Relaxed structures from a DFT study of self-trapped holes (a peroxide at charge +2) in amorphous InGaZnO4 (cooled at 270 K/ps)

They can include metastable forms and reference structures, such as a clean host or a free molecule. Learned potentials proposed many of the starting structures, and made any amorphous part.

A periodic cell (24 Ga, 24 In, 96 O and 24 Zn atoms), relaxed in HSE06:
168
Lattice="12.8664 0 0 0 12.8664 0 0 0 12.8664" pbc="T T T"
Zn 2.355 5.604 0.093
Zn 5.911 11.112 0.149
O 3.873 6.822 0.161
O 6.634 6.822 0.561
O 9.718 6.742 0.722
Ga 3.403 8.646 0.767
O 11.689 4.42 0.893
O 4.478 10.203 0.877
O 7.572 11.778 0.893
Zn 10.719 0.643 0.996
Zn 8.032 8.152 1.152
O 12.474 1.474 1.436
O 7.226 1.642 1.374
In 3.41 2.591 1.402
Ga 0.215 3.301 1.399
O 5.042 3.869 1.443
In 0.232 10.056 1.428
O 2.24 0.965 1.54
O 2.011 4.227 1.473
O 1.782 8.714 1.749
Zn 8.198 3.196 1.816
Ga 10.614 5.581 1.87
Zn 5.276 6.499 2.14
O 11.239 9.683 2.262
O 4.268 8.156 2.485
Zn 7.348 0.007 2.559
O 9.232 4.604 2.673
O 10.288 0.038 2.758
O 8.161 8.855 2.854
In 4.779 10.231 2.976
O 0.448 11.572 3
In 0.839 0.824 3.125
O 11.269 6.716 3.141
Zn 11.301 11.367 3.223
O 5.68 12.058 3.308
O 0.563 3.304 3.351
Ga 2.258 4.568 3.354
Zn 5.165 3.915 3.455
O 4.012 5.53 3.48
O 6.808 6.443 3.459
O 3.417 2.964 3.632
In 10.151 8.55 3.619
O 7.01 3.502 3.721
In 2.439 7.995 3.657
O 1.354 6.127 3.787
Ga 7.957 5.101 3.928
Ga 7.136 8.162 4.335
O 3.14 10.023 4.294
O 8.059 0.466 4.362
Ga 12.532 6.632 4.518
Zn 1.733 11.242 4.517
In 10.129 0.91 4.625
O 5.871 9.563 4.64
O 2.2 0.353 4.759
O 12.317 1.091 4.761
O 0.701 8.42 4.922
O 10.823 10.396 4.894
Zn 7.153 2.065 4.999
O 10.558 2.948 5.016
Ga 12.482 3.161 4.991
Zn 3.611 1.676 5.146
Zn 4.735 6.3 5.155
O 8.793 8.026 5.169
In 6.195 11.925 5.311
O 11.31 7.784 5.549
O 12.302 5.039 5.552
O 3.351 7.567 5.609
O 5.573 1.099 5.67
O 8.456 5.13 5.734
Ga 12.237 9.517 5.776
O 6.284 7.377 5.904
O 5.584 4.779 6.096
Zn 9.458 10.949 6.139
O 0.467 11.236 6.092
O 1.023 2.709 6.204
In 4.29 9.367 6.185
Ga 9.52 3.724 6.317
In 0.814 0.568 6.364
O 7.584 10.914 6.376
O 9.939 0.008 6.642
Zn 1.692 7.816 6.607
O 8.246 2.433 6.674
Ga 9.805 7.658 6.692
Ga 7.031 5.972 6.807
O 4.559 11.376 6.764
O 3.647 2.457 6.959
Ga 4.524 4.088 7.398
Ga 12.189 5.32 7.373
O 9.571 9.391 7.439
In 7.402 9.196 7.515
O 2.417 9.42 7.595
O 12.433 9.437 7.626
In 5.565 1.402 7.735
O 10.629 4.068 7.735
O 0.657 6.675 7.734
Ga 8.77 1.056 7.78
Ga 1.857 3.178 7.8
O 2.889 4.753 7.847
O 8.344 6.981 7.794
Ga 0.986 10.64 7.906
O 10.904 6.653 7.966
O 5.426 8.851 7.967
O 1.884 12.357 8.05
Zn 11.259 12.843 8.087
O 12.6 1.32 8.161
O 7.254 0.321 8.407
Ga 3.705 11.731 8.372
O 0.226 4.136 8.545
O 6.087 5.857 8.517
O 5.616 3.267 8.672
Ga 11.577 2.863 8.899
O 4.478 0.368 9.055
O 10.064 1.524 9.051
Ga 5.29 7.426 9.081
In 12.151 7.969 9.075
Zn 9.716 10.195 9.231
In 1.904 5.879 9.259
In 9.545 5.887 9.405
O 3.542 7.145 9.422
O 2.098 2.349 9.484
O 7.76 10.012 9.479
O 10.944 11.645 9.489
Zn 1.199 0.58 9.639
Ga 6.564 4.458 9.69
In 2.667 8.975 9.736
O 0.935 10.445 9.843
O 8.367 4.233 9.871
O 3.702 10.721 9.913
Zn 7.103 11.858 9.884
O 0.995 7.633 10.206
O 10.915 9.124 10.312
O 11.195 3.492 10.628
O 11.32 6.347 10.696
O 5.829 7.957 10.782
In 10.46 0.378 10.888
Zn 7.65 8.667 10.875
O 12.606 0.326 10.965
In 4.511 0.86 11.04
O 8.65 6.959 10.957
O 1.898 4.88 11.065
O 8.605 12.245 11.089
Ga 2.206 3.07 11.16
In 12.214 10.858 11.185
O 2.521 0.223 11.323
O 6.37 1.972 11.287
O 5.712 5.026 11.254
Zn 9.363 3.281 11.394
Zn 2.41 11.126 11.441
O 5.879 12.209 11.487
In 12.435 4.832 11.703
Ga 5.416 6.696 12.023
In 10.462 7.913 11.977
Ga 0.888 7.977 12.046
O 2.472 9.011 11.988
O 3.756 2.616 12.105
In 7.601 0.667 12.41
O 9.64 1.591 12.423
O 0.78 2.857 12.366
Zn 8.225 5.878 12.541
O 12.306 9.009 12.507
O 8.699 9.177 12.489
In 6.034 3.45 12.619
O 10.864 11.838 12.635
In 0.912 0.616 12.729
O 8.107 4.01 12.814
O 0.595 6.378 12.824
Zn 9.117 11.028 12.762
O 0.879 11.343 12.76

A periodic cell (24 Ga, 24 In, 96 O and 24 Zn atoms, charge +1, net moment 1 μB), relaxed in r2SCAN:
168
Lattice="12.8664 0 0 0 12.8664 0 0 0 12.8664" pbc="T T T"
Zn 2.336 5.596 0.088
O 3.831 6.83 0.131
Zn 6.123 10.951 0.188
O 6.587 6.745 0.546
O 9.669 6.703 0.7
Ga 3.4 8.658 0.747
Zn 9.428 10.692 0.735
O 4.549 10.178 0.82
O 11.672 4.41 0.877
Zn 10.655 0.791 1.002
O 7.73 11.701 0.979
Zn 7.961 8.019 1.167
O 12.449 1.474 1.433
O 7.295 1.596 1.403
In 3.418 2.57 1.408
Ga 0.212 3.308 1.383
O 5.055 3.86 1.449
In 0.143 10.057 1.413
O 2.233 0.934 1.539
O 2.009 4.216 1.461
O 1.745 8.751 1.727
Zn 8.199 3.194 1.822
Ga 10.607 5.59 1.851
O 10.904 9.922 2.036
Zn 5.244 6.461 2.119
O 4.251 8.147 2.46
Zn 7.373 12.858 2.591
O 10.204 0.066 2.703
O 9.253 4.596 2.681
O 8.096 8.898 2.804
In 4.774 10.242 2.942
O 0.392 11.53 2.997
In 0.834 0.834 3.122
O 11.27 6.822 3.057
O 0.549 3.297 3.34
Ga 2.237 4.563 3.347
Zn 11.295 11.472 3.258
O 5.669 12.08 3.28
O 6.824 6.459 3.398
Zn 5.157 3.906 3.469
O 3.992 5.522 3.466
O 3.405 2.953 3.638
In 2.421 7.994 3.627
In 10.082 8.605 3.578
O 7.011 3.502 3.702
O 1.318 6.129 3.744
Ga 7.953 5.111 3.906
Ga 7.082 8.167 4.313
O 3.127 10.023 4.27
O 8.032 0.452 4.4
Ga 12.502 6.664 4.478
Zn 1.719 11.226 4.514
In 10.094 0.934 4.614
O 5.854 9.591 4.635
O 2.191 0.334 4.743
O 12.283 1.068 4.734
O 10.806 10.392 4.823
O 0.67 8.435 4.884
Zn 7.122 2.078 4.992
O 10.542 2.964 5.02
Ga 12.457 3.184 4.976
Zn 3.606 1.661 5.143
Zn 4.672 6.269 5.16
O 8.737 8.091 5.156
In 6.178 11.921 5.299
O 12.263 5.069 5.514
O 11.264 7.81 5.499
O 3.308 7.556 5.593
O 5.553 1.106 5.666
O 8.442 5.157 5.721
Ga 12.216 9.524 5.762
O 6.214 7.353 5.856
O 5.561 4.74 6.064
Zn 9.445 10.946 6.113
O 0.44 11.234 6.071
O 1 2.723 6.172
In 4.268 9.361 6.173
Ga 9.489 3.739 6.317
In 0.803 0.573 6.352
O 7.577 10.938 6.396
Zn 1.661 7.813 6.586
O 9.934 12.861 6.614
O 8.218 2.435 6.665
Ga 9.775 7.678 6.662
Ga 6.994 5.972 6.778
O 4.541 11.383 6.756
O 3.61 2.42 6.969
Ga 12.163 5.341 7.343
Ga 4.504 4.065 7.385
O 9.577 9.414 7.424
In 7.393 9.203 7.521
O 2.399 9.412 7.576
O 12.413 9.438 7.611
In 5.544 1.378 7.747
O 10.6 4.105 7.733
O 0.634 6.686 7.721
Ga 8.761 1.042 7.753
Ga 1.838 3.167 7.784
O 2.867 4.752 7.809
O 8.298 7.016 7.761
O 10.874 6.68 7.925
Ga 0.969 10.64 7.896
O 5.406 8.856 7.963
O 1.881 12.353 8.043
Zn 11.276 12.841 8.023
O 12.608 1.328 8.15
O 7.262 0.304 8.431
Ga 3.701 11.714 8.375
O 0.209 4.148 8.523
O 6.062 5.85 8.488
O 5.588 3.25 8.677
Ga 11.57 2.883 8.867
O 10.068 1.556 8.986
O 4.513 0.317 9.101
Ga 5.294 7.431 9.082
In 12.135 7.964 9.069
In 1.892 5.866 9.248
Zn 9.701 10.229 9.217
In 9.51 5.902 9.366
O 10.949 11.667 9.44
O 2.085 2.338 9.477
O 3.551 7.116 9.453
O 7.757 10.019 9.496
Zn 1.206 0.57 9.625
Ga 6.541 4.46 9.667
In 2.665 8.956 9.721
O 0.921 10.434 9.833
O 8.345 4.235 9.865
O 3.697 10.708 9.919
Zn 7.09 11.836 9.873
O 0.986 7.623 10.213
O 10.888 9.137 10.3
O 11.186 3.449 10.623
O 11.297 6.34 10.659
In 10.509 0.48 10.816
O 5.837 7.963 10.786
O 12.61 0.322 10.946
O 8.613 6.982 10.936
Zn 7.642 8.73 10.946
O 8.673 12.31 10.978
In 4.553 0.744 11.111
O 1.897 4.867 11.066
In 12.152 10.839 11.126
Ga 2.232 3.057 11.155
O 5.678 4.997 11.234
O 2.529 0.163 11.339
O 6.399 1.86 11.34
Zn 9.342 3.308 11.384
Zn 2.357 11.089 11.439
O 5.994 12.089 11.526
In 12.428 4.821 11.676
Ga 5.376 6.675 11.993
In 10.415 7.899 11.96
O 2.437 9.052 11.989
O 3.773 2.568 12.105
Ga 0.87 7.973 12.056
O 9.664 1.618 12.403
O 0.787 2.838 12.356
In 7.688 0.569 12.467
Zn 8.191 5.845 12.476
O 12.262 8.987 12.521
O 10.688 11.824 12.545
In 6.02 3.405 12.599
O 8.687 9.163 12.585
In 0.905 0.624 12.722
O 0.751 11.352 12.739
O 8.096 3.989 12.81
O 0.57 6.37 12.83

A periodic cell (24 Ga, 24 In, 96 O and 24 Zn atoms, charge +1, net moment 1 μB), relaxed in HSE06:
168
Lattice="12.8664 0 0 0 12.8664 0 0 0 12.8664" pbc="T T T"
Zn 2.337 5.595 0.069
O 3.821 6.849 0.115
Zn 6.073 10.964 0.191
O 6.578 6.74 0.544
O 9.677 6.678 0.681
Ga 3.371 8.67 0.756
Zn 9.372 10.644 0.766
O 11.688 4.418 0.886
O 4.515 10.187 0.858
O 7.694 11.666 1.001
Zn 10.6 1.004 1.108
Zn 7.993 7.975 1.181
O 7.399 1.545 1.429
O 12.455 1.503 1.441
In 3.402 2.544 1.392
Ga 0.234 3.324 1.387
O 5.082 3.727 1.436
In 0.131 10.06 1.402
O 2.206 0.933 1.536
O 2.028 4.214 1.455
O 1.721 8.767 1.739
Zn 8.157 3.216 1.818
Ga 10.608 5.589 1.854
O 10.909 9.933 2.04
Zn 5.26 6.517 2.143
O 4.216 8.156 2.462
Zn 7.371 12.835 2.619
O 10.235 0.11 2.731
O 9.248 4.606 2.678
O 8.135 8.889 2.8
In 4.751 10.253 2.961
O 0.394 11.542 2.983
In 0.824 0.837 3.125
O 11.275 6.823 3.057
O 0.561 3.307 3.339
Ga 2.26 4.567 3.335
Zn 11.3 11.482 3.254
O 5.659 12.076 3.32
Zn 5.16 3.885 3.432
O 4.025 5.511 3.443
O 6.857 6.476 3.382
O 3.401 2.955 3.629
In 2.408 8.011 3.634
In 10.1 8.606 3.587
O 7.014 3.507 3.709
O 1.341 6.131 3.743
Ga 7.954 5.114 3.91
Ga 7.102 8.177 4.312
O 3.117 10.028 4.278
O 8.046 0.45 4.422
Ga 12.513 6.661 4.473
Zn 1.712 11.241 4.51
In 10.094 0.952 4.641
O 5.845 9.572 4.613
O 2.177 0.347 4.744
O 12.288 1.075 4.739
O 10.814 10.389 4.819
O 0.667 8.421 4.89
Zn 7.125 2.072 5.003
O 10.56 2.973 5.02
Ga 12.476 3.189 4.975
Zn 4.674 6.269 5.149
Zn 3.599 1.675 5.15
O 8.752 8.094 5.152
In 6.163 11.93 5.327
O 12.282 5.074 5.515
O 11.266 7.809 5.495
O 3.314 7.565 5.584
O 5.557 1.108 5.698
O 8.438 5.154 5.72
O 6.223 7.345 5.829
Ga 12.216 9.519 5.762
O 5.555 4.758 6.083
Zn 9.436 10.952 6.1
O 0.435 11.235 6.073
O 1.003 2.718 6.181
In 4.285 9.351 6.166
Ga 9.502 3.749 6.31
In 0.799 0.576 6.351
O 7.565 10.916 6.372
Zn 1.669 7.816 6.59
O 9.927 12.864 6.619
O 8.247 2.44 6.656
Ga 9.779 7.686 6.659
Ga 6.995 5.988 6.772
O 4.54 11.364 6.758
O 3.614 2.43 6.976
Ga 12.173 5.337 7.343
Ga 4.503 4.063 7.386
O 9.58 9.422 7.415
In 7.41 9.221 7.538
O 2.406 9.409 7.58
O 12.433 9.422 7.604
O 10.608 4.105 7.725
O 0.647 6.674 7.729
Ga 8.758 1.054 7.756
In 5.546 1.385 7.772
Ga 1.835 3.17 7.791
O 2.874 4.743 7.838
O 8.31 7.022 7.753
O 10.881 6.677 7.923
O 5.434 8.844 7.94
Ga 0.979 10.634 7.883
O 1.876 12.347 8.035
Zn 11.263 12.845 8.03
O 12.601 1.321 8.141
O 7.261 0.319 8.428
Ga 3.697 11.716 8.371
O 0.206 4.14 8.514
O 6.077 5.877 8.488
O 5.608 3.266 8.669
Ga 11.573 2.885 8.864
O 10.068 1.554 8.993
O 4.488 0.328 9.099
Ga 5.293 7.444 9.082
In 12.147 7.95 9.053
Zn 9.719 10.217 9.218
In 1.907 5.876 9.253
In 9.518 5.913 9.359
O 3.548 7.142 9.439
O 10.957 11.663 9.442
O 2.066 2.333 9.475
O 7.777 10.017 9.501
Zn 1.191 0.568 9.623
Ga 6.55 4.49 9.65
In 2.654 8.965 9.721
O 0.918 10.438 9.825
O 8.349 4.258 9.86
O 3.681 10.707 9.908
Zn 7.141 11.85 9.899
O 0.987 7.629 10.204
O 10.906 9.107 10.282
O 11.191 3.456 10.618
O 11.297 6.33 10.66
In 10.51 0.481 10.819
O 5.839 7.959 10.784
O 8.621 6.97 10.924
Zn 7.649 8.717 10.943
O 12.592 0.329 10.957
O 1.892 4.857 11.049
O 8.718 12.312 11.041
In 4.544 0.714 11.113
Ga 2.224 3.048 11.146
In 12.144 10.81 11.094
O 5.678 5.012 11.22
O 2.516 0.162 11.358
O 6.387 1.816 11.377
Zn 9.338 3.305 11.375
Zn 2.324 11.092 11.429
O 5.985 12.083 11.53
In 12.421 4.819 11.677
In 10.415 7.884 11.946
Ga 5.37 6.687 11.996
Ga 0.855 7.973 12.044
O 2.412 9.059 11.995
O 3.764 2.557 12.086
O 9.691 1.625 12.409
O 0.794 2.839 12.362
In 7.696 0.541 12.489
In 5.991 3.405 12.543
Zn 8.182 5.836 12.464
O 12.248 8.972 12.517
O 10.607 11.714 12.461
O 8.695 9.117 12.585
In 0.884 0.624 12.72
O 0.679 11.36 12.731
O 8.06 3.978 12.793
O 0.574 6.363 12.804

A periodic cell (24 Ga, 24 In, 96 O and 24 Zn atoms), relaxed in r2SCAN:
168
Lattice="12.8664 0 0 0 12.8664 0 0 0 12.8664" pbc="T T T"
Zn 2.357 5.596 0.082
O 3.864 6.812 0.155
Zn 6.113 11 0.188
O 6.614 6.769 0.548
Zn 9.475 10.766 0.618
O 9.687 6.722 0.709
Ga 3.414 8.655 0.75
O 4.564 10.171 0.824
O 11.683 4.421 0.882
O 7.75 11.722 0.949
Zn 10.72 0.694 0.977
Zn 7.975 8.066 1.156
O 7.255 1.621 1.345
O 12.478 1.48 1.44
In 3.428 2.588 1.404
Ga 0.219 3.31 1.381
O 5.053 3.905 1.449
In 0.158 10.087 1.399
O 2.253 0.944 1.537
O 2.012 4.224 1.462
O 1.756 8.761 1.725
Zn 8.236 3.172 1.8
Ga 10.613 5.592 1.855
O 10.937 9.893 2.05
Zn 5.245 6.453 2.11
O 4.258 8.143 2.465
Zn 7.386 0.011 2.552
O 10.223 0.076 2.724
O 9.257 4.591 2.675
O 8.095 8.89 2.817
In 4.789 10.239 2.941
O 0.396 11.543 2.999
In 0.845 0.837 3.12
O 11.271 6.81 3.074
Zn 11.286 11.457 3.245
O 0.558 3.314 3.343
Ga 2.238 4.57 3.349
O 5.697 12.072 3.266
O 6.811 6.449 3.411
Zn 5.162 3.914 3.471
O 3.989 5.525 3.479
O 3.411 2.958 3.628
In 2.426 8.003 3.626
In 10.091 8.607 3.575
O 7.014 3.498 3.694
O 1.322 6.139 3.747
Ga 7.953 5.105 3.899
Ga 7.094 8.162 4.32
O 3.135 10.034 4.267
O 8.031 0.462 4.38
Ga 12.509 6.666 4.488
Zn 1.722 11.23 4.511
In 10.102 0.933 4.625
O 5.854 9.578 4.632
O 2.196 0.339 4.744
O 12.298 1.084 4.74
O 10.816 10.393 4.834
O 0.682 8.444 4.885
Zn 7.132 2.084 4.993
O 10.552 2.971 5.01
Ga 12.467 3.185 4.977
Zn 3.611 1.665 5.126
Zn 4.689 6.283 5.158
O 8.757 8.07 5.154
In 6.211 11.938 5.29
O 12.272 5.071 5.522
O 11.281 7.809 5.515
O 5.542 1.116 5.622
O 3.319 7.567 5.593
O 8.448 5.156 5.713
Ga 12.227 9.529 5.762
O 6.233 7.354 5.869
O 5.572 4.748 6.062
Zn 9.472 10.951 6.143
O 0.453 11.239 6.071
O 1.014 2.732 6.169
In 4.279 9.373 6.173
Ga 9.505 3.746 6.31
O 7.596 10.897 6.348
In 0.808 0.578 6.355
O 9.944 0.002 6.623
Zn 1.672 7.825 6.589
O 8.239 2.445 6.653
Ga 9.787 7.683 6.672
Ga 7.009 5.969 6.786
O 4.561 11.394 6.756
O 3.618 2.437 6.953
Ga 4.511 4.081 7.384
Ga 12.171 5.349 7.351
O 9.588 9.414 7.447
In 7.402 9.203 7.528
O 2.413 9.424 7.574
O 12.431 9.439 7.607
In 5.522 1.386 7.709
O 10.611 4.107 7.729
O 0.641 6.696 7.718
Ga 8.758 1.057 7.769
Ga 1.841 3.18 7.781
O 2.872 4.765 7.8
O 8.312 7.007 7.768
O 10.884 6.684 7.942
Ga 0.976 10.647 7.901
O 5.412 8.852 7.962
O 1.89 12.359 8.043
O 12.62 1.341 8.148
Zn 11.273 12.863 8.059
O 7.22 0.288 8.294
Ga 3.713 11.721 8.375
O 0.218 4.157 8.526
O 6.072 5.84 8.497
O 5.589 3.252 8.667
Ga 11.567 2.878 8.877
O 10.081 1.549 8.996
O 4.511 0.334 9.09
Ga 5.302 7.425 9.082
In 12.134 7.987 9.079
In 1.892 5.873 9.244
Zn 9.684 10.256 9.259
In 9.524 5.896 9.384
O 3.554 7.121 9.435
O 10.989 11.644 9.443
O 2.099 2.357 9.469
O 7.742 10.025 9.491
Zn 1.215 0.583 9.629
Ga 6.548 4.436 9.682
In 2.671 8.962 9.724
O 0.938 10.426 9.831
Zn 7.068 11.887 9.835
O 8.357 4.227 9.867
O 3.715 10.711 9.917
O 0.989 7.623 10.212
O 10.893 9.152 10.316
O 11.188 3.494 10.611
O 11.31 6.358 10.673
O 5.843 7.96 10.785
O 12.617 0.327 10.945
In 10.472 0.386 10.866
O 8.625 6.991 10.943
Zn 7.649 8.739 10.939
O 8.601 12.417 10.856
In 4.555 0.8 11.094
O 1.91 4.875 11.063
Ga 2.23 3.061 11.155
O 5.702 4.996 11.25
In 12.204 10.863 11.165
O 2.531 0.214 11.31
O 6.396 1.926 11.29
Zn 9.364 3.278 11.386
Zn 2.429 11.117 11.441
O 5.938 12.138 11.544
In 12.438 4.832 11.681
Ga 5.402 6.673 11.999
In 10.434 7.915 11.969
O 2.479 9.014 11.979
O 3.773 2.601 12.113
Ga 0.896 7.974 12.058
In 7.686 0.578 12.393
O 9.686 1.616 12.43
O 0.784 2.851 12.352
Zn 8.213 5.857 12.485
O 12.296 8.997 12.519
In 6.056 3.403 12.631
O 8.711 9.187 12.572
In 0.915 0.617 12.719
O 0.889 11.339 12.74
O 10.873 11.845 12.655
O 8.129 4.002 12.81
O 0.591 6.372 12.835

A periodic cell (24 Ga, 24 In, 96 O and 24 Zn atoms, charge +1, net moment 1 μB), relaxed in HSE06:
168
Lattice="12.8664 0 0 0 12.8664 0 0 0 12.8664" pbc="T T T"
Zn 2.337 5.607 0.096
Zn 5.902 11.099 0.131
O 3.862 6.83 0.178
O 6.623 6.828 0.597
O 9.716 6.754 0.722
Ga 3.375 8.676 0.767
O 11.681 4.419 0.903
O 4.472 10.222 0.883
O 7.584 11.811 0.868
Zn 10.681 0.632 1.003
Zn 8.068 8.172 1.159
O 12.425 1.465 1.438
In 3.401 2.466 1.428
Ga 0.205 3.288 1.399
In 0.201 10.064 1.412
O 2.187 0.889 1.533
O 7.504 1.562 1.534
O 5.327 3.168 1.534
O 2.08 4.182 1.451
O 1.76 8.738 1.75
Zn 8.101 3.389 1.865
Ga 10.649 5.623 1.876
Zn 5.306 6.612 2.152
O 11.195 9.702 2.215
O 4.245 8.198 2.482
O 9.211 4.756 2.704
Zn 7.547 12.639 2.66
O 10.178 0.01 2.755
O 8.167 8.887 2.864
In 4.777 10.257 2.984
O 0.402 11.567 2.998
In 0.805 0.812 3.124
O 11.369 6.75 3.108
Zn 11.262 11.365 3.216
O 0.562 3.293 3.328
Ga 2.301 4.563 3.319
O 4.103 5.484 3.343
O 5.763 12.038 3.312
Zn 5.19 3.857 3.422
O 3.408 2.969 3.64
O 6.705 6.487 3.614
In 10.194 8.53 3.6
O 7.066 3.556 3.725
In 2.436 8.027 3.651
O 1.419 6.114 3.796
Ga 7.971 5.198 4.006
O 3.137 10.05 4.298
O 8.074 0.439 4.43
Ga 7.179 8.224 4.371
Ga 12.581 6.629 4.524
Zn 1.715 11.251 4.506
In 10.138 0.912 4.644
O 5.852 9.554 4.636
O 2.186 0.363 4.75
O 12.301 1.087 4.757
O 0.736 8.406 4.934
O 10.819 10.366 4.878
Zn 7.17 2.072 4.982
O 10.561 2.956 5.019
Ga 12.492 3.17 4.983
Zn 4.847 6.347 5.042
O 8.866 7.819 5.071
Zn 3.588 1.691 5.161
In 6.181 11.957 5.35
O 12.326 5.036 5.549
O 3.429 7.556 5.563
O 11.354 7.772 5.556
O 5.574 1.137 5.662
O 8.448 5.115 5.793
Ga 12.246 9.504 5.776
O 5.598 4.883 6.104
O 6.421 7.531 6.053
Zn 9.453 10.938 6.127
O 0.462 11.234 6.078
O 1.028 2.705 6.203
In 4.28 9.389 6.192
Ga 9.524 3.71 6.338
O 7.575 10.879 6.34
In 0.805 0.569 6.363
Zn 1.761 7.768 6.588
O 9.944 12.85 6.649
O 8.25 2.414 6.67
Ga 9.824 7.609 6.671
O 4.541 11.408 6.752
Ga 7.057 6.008 6.855
O 3.666 2.505 6.953
Ga 4.524 4.149 7.378
Ga 12.213 5.319 7.373
O 9.533 9.345 7.372
In 7.351 9.153 7.473
O 2.408 9.406 7.58
O 12.404 9.469 7.628
In 5.567 1.453 7.735
O 0.69 6.676 7.724
Ga 8.765 1.031 7.772
Ga 1.86 3.195 7.801
O 10.624 4.069 7.755
O 8.413 6.924 7.838
O 2.886 4.775 7.86
Ga 0.984 10.639 7.888
O 10.947 6.642 7.963
O 5.356 8.934 8.022
O 1.872 12.364 8.041
Zn 11.262 12.831 8.094
O 12.585 1.322 8.157
O 7.232 0.312 8.385
Ga 3.698 11.76 8.365
O 6.082 5.937 8.538
O 0.224 4.131 8.553
O 5.635 3.332 8.651
Ga 11.565 2.86 8.91
O 4.467 0.404 9.04
O 10.045 1.515 9.053
Ga 5.265 7.493 9.11
In 12.166 7.976 9.05
Zn 9.722 10.157 9.159
In 1.906 5.891 9.28
In 9.577 5.868 9.412
O 7.765 9.982 9.431
O 2.097 2.353 9.483
O 3.537 7.159 9.489
O 10.922 11.626 9.482
Zn 1.175 0.596 9.622
Ga 6.568 4.538 9.667
In 2.656 8.997 9.732
O 0.926 10.449 9.829
Zn 7.102 11.813 9.828
O 8.346 4.246 9.92
O 3.675 10.76 9.912
O 0.985 7.641 10.207
O 10.898 9.104 10.284
O 11.164 3.474 10.648
O 11.317 6.331 10.705
O 5.83 8.022 10.81
Zn 7.678 8.662 10.846
O 12.579 0.336 10.941
In 10.439 0.377 10.875
In 4.479 0.83 11.034
O 8.644 6.939 10.969
O 8.595 12.213 11.049
O 1.859 4.875 11.076
Ga 2.182 3.068 11.163
O 5.659 5.104 11.222
In 12.188 10.844 11.156
O 2.496 0.249 11.336
O 6.329 1.935 11.325
Zn 9.313 3.274 11.409
Zn 2.372 11.143 11.428
O 5.88 12.187 11.464
In 12.421 4.825 11.708
Ga 5.403 6.77 12.04
In 10.46 7.903 11.96
Ga 0.876 7.978 12.046
O 2.457 9.022 11.989
O 3.751 2.66 12.105
In 7.568 0.624 12.339
O 9.55 1.578 12.428
O 0.763 2.842 12.379
In 5.88 3.514 12.496
O 12.287 9.01 12.488
O 8.692 9.178 12.48
Zn 8.22 5.874 12.553
O 10.85 11.864 12.621
In 0.85 0.607 12.72
Zn 9.127 11.016 12.719
O 0.841 11.341 12.734
O 7.98 4.009 12.848
O 0.583 6.383 12.838
